Relaxed crystal structures

BaIrGa3 (Imma), relaxed in r2SCAN:
{"group": "Imma", "cell": {"a": 6.267, "b": 9.711, "c": 7.294}, "sites": [["Ba", "4e", 0, 0.25, 0.4039], ["Ir", "4a", 0, 0, 0], ["Ga", "4e", 0, 0.25, 0.9189], ["Ga", "8g", 0.25, 0.5528, 0.25]]}

Ir7Ga8 (Pm-3m), relaxed in r2SCAN:
{"group": "Pm-3m", "cell": {"a": 6.004}, "sites": [["Ir", "1b", 0.5, 0.5, 0.5], ["Ir", "3c", 0, 0.5, 0.5], ["Ir", "3d", 0.5, 0, 0], ["Ga", "8g", 0.2432, 0.2432, 0.2432]]}

Ir4Ga3Al (Im-3m), relaxed in r2SCAN:
{"group": "Im-3m", "cell": {"a": 6.035}, "sites": [["Al", "2a", 0, 0, 0], ["Ga", "6b", 0, 0.5, 0.5], ["Ir", "8c", 0.25, 0.25, 0.25]]}

RuIr3Ga4 (Im-3m), relaxed in r2SCAN:
{"group": "Im-3m", "cell": {"a": 6.028}, "sites": [["Ru", "2a", 0, 0, 0], ["Ir", "6b", 0, 0.5, 0.5], ["Ga", "8c", 0.25, 0.25, 0.25]]}

MgIr8Ga7 (Pm-3m), relaxed in r2SCAN:
{"group": "Pm-3m", "cell": {"a": 6.052}, "sites": [["Mg", "1a", 0, 0, 0], ["Ga", "1b", 0.5, 0.5, 0.5], ["Ga", "3c", 0, 0.5, 0.5], ["Ga", "3d", 0.5, 0, 0], ["Ir", "8g", 0.2531, 0.2531, 0.2531]]}

Ir15Ga16 (Fm-3m), relaxed in r2SCAN:
{"group": "Fm-3m", "cell": {"a": 12.043}, "sites": [["Ir", "4b", 0.5, 0.5, 0.5], ["Ir", "8c", 0.25, 0.25, 0.25], ["Ir", "24d", 0, 0.25, 0.25], ["Ir", "24e", 0.2508, 0, 0], ["Ga", "32f", 0.1183, 0.1183, 0.1183], ["Ga", "32f", 0.3744, 0.3744, 0.3744]]}

Ir7Ga8 (Pmmm), relaxed in r2SCAN:
{"group": "Pmmm", "cell": {"a": 4.264, "b": 8.544, "c": 5.931}, "sites": [["Ir", "1c", 0, 0, 0.5], ["Ir", "1e", 0, 0.5, 0], ["Ir", "1g", 0, 0.5, 0.5], ["Ir", "2o", 0.5, 0.2536, 0], ["Ir", "2p", 0.5, 0.2471, 0.5], ["Ga", "2s", 0.5, 0, 0.2294], ["Ga", "2t", 0.5, 0.5, 0.253], ["Ga", "4u", 0, 0.2386, 0.2391]]}

TiIr4Ga3 (Im-3m), relaxed in r2SCAN:
{"group": "Im-3m", "cell": {"a": 6.086}, "sites": [["Ti", "2a", 0, 0, 0], ["Ga", "6b", 0, 0.5, 0.5], ["Ir", "8c", 0.25, 0.25, 0.25]]}

IrGa (C2/m), relaxed in r2SCAN:
{"group": "C2/m", "cell": {"a": 17.69, "b": 2.958, "c": 4.333, "beta": 99.11}, "sites": [["Ir", "4i", 0.0595, 0, 0.2825], ["Ir", "4i", 0.1818, 0, 0.8277], ["Ga", "4i", 0.3136, 0, 0.6613], ["Ga", "4i", 0.4374, 0, 0.2136]]}

CoIr14Ga16 (Fm-3m), relaxed in r2SCAN:
{"group": "Fm-3m", "cell": {"a": 12.007}, "sites": [["Co", "4b", 0.5, 0.5, 0.5], ["Ir", "8c", 0.25, 0.25, 0.25], ["Ir", "24d", 0, 0.25, 0.25], ["Ir", "24e", 0.2518, 0, 0], ["Ga", "32f", 0.1194, 0.1194, 0.1194], ["Ga", "32f", 0.3767, 0.3767, 0.3767]]}

CoIr14Ga15Al (R3m), relaxed in r2SCAN:
{"group": "R3m", "cell": {"a": 8.48, "c": 20.803}, "sites": [["Co", "3a", 0, 0, 0.5002], ["Ir", "3a", 0, 0, 0.25], ["Ir", "3a", 0, 0, 0.7498], ["Ir", "9b", 0.8333, 0.1667, 0.1666], ["Ir", "9b", 0.1661, 0.8339, 0.3335], ["Ir", "9b", 0.1684, 0.8316, 0.0839], ["Ir", "9b", 0.8322, 0.1678, 0.9163], ["Ga", "3a", 0, 0, 0.1192], ["Ga", "3a", 0, 0, 0.8807], ["Ga", "9b", 0.8409, 0.1591, 0.0398], ["Ga", "9b", 0.1598, 0.8402, 0.9604], ["Al", "3a", 0, 0, 0.3758], ["Ga", "3a", 0, 0, 0.6233], ["Ga", "9b", 0.4967, 0.5033, 0.1255], ["Ga", "9b", 0.5024, 0.4976, 0.8744]]}

Ir15Ga16 (Cmmm), relaxed in r2SCAN:
{"group": "Cmmm", "cell": {"a": 17.049, "b": 12.024, "c": 4.264}, "sites": [["Ir", "2b", 0.5, 0, 0], ["Ir", "4g", 0.2535, 0, 0], ["Ir", "4i", 0, 0.2474, 0], ["Ir", "4e", 0.25, 0.25, 0], ["Ir", "4h", 0.1296, 0, 0.5], ["Ir", "4h", 0.377, 0, 0.5], ["Ir", "8q", 0.1249, 0.2481, 0.5], ["Ga", "4j", 0, 0.1115, 0.5], ["Ga", "4j", 0, 0.3721, 0.5], ["Ga", "8q", 0.2513, 0.1256, 0.5], ["Ga", "8p", 0.1176, 0.1165, 0], ["Ga", "8p", 0.3758, 0.127, 0]]}

Ir15Ga16 (R-3m), relaxed in r2SCAN:
{"group": "R-3m", "cell": {"a": 4.263, "c": 83.597}, "sites": [["Ir", "3b", 0, 0, 0.5], ["Ir", "6c", 0, 0, 0.0623], ["Ir", "6c", 0, 0, 0.1248], ["Ir", "6c", 0, 0, 0.1876], ["Ir", "6c", 0, 0, 0.2501], ["Ir", "6c", 0, 0, 0.312], ["Ir", "6c", 0, 0, 0.3752], ["Ir", "6c", 0, 0, 0.4373], ["Ga", "6c", 0, 0, 0.0277], ["Ga", "6c", 0, 0, 0.0931], ["Ga", "6c", 0, 0, 0.1562], ["Ga", "6c", 0, 0, 0.2191], ["Ga", "6c", 0, 0, 0.2818], ["Ga", "6c", 0, 0, 0.3421], ["Ga", "6c", 0, 0, 0.4055], ["Ga", "6c", 0, 0, 0.4685]]}
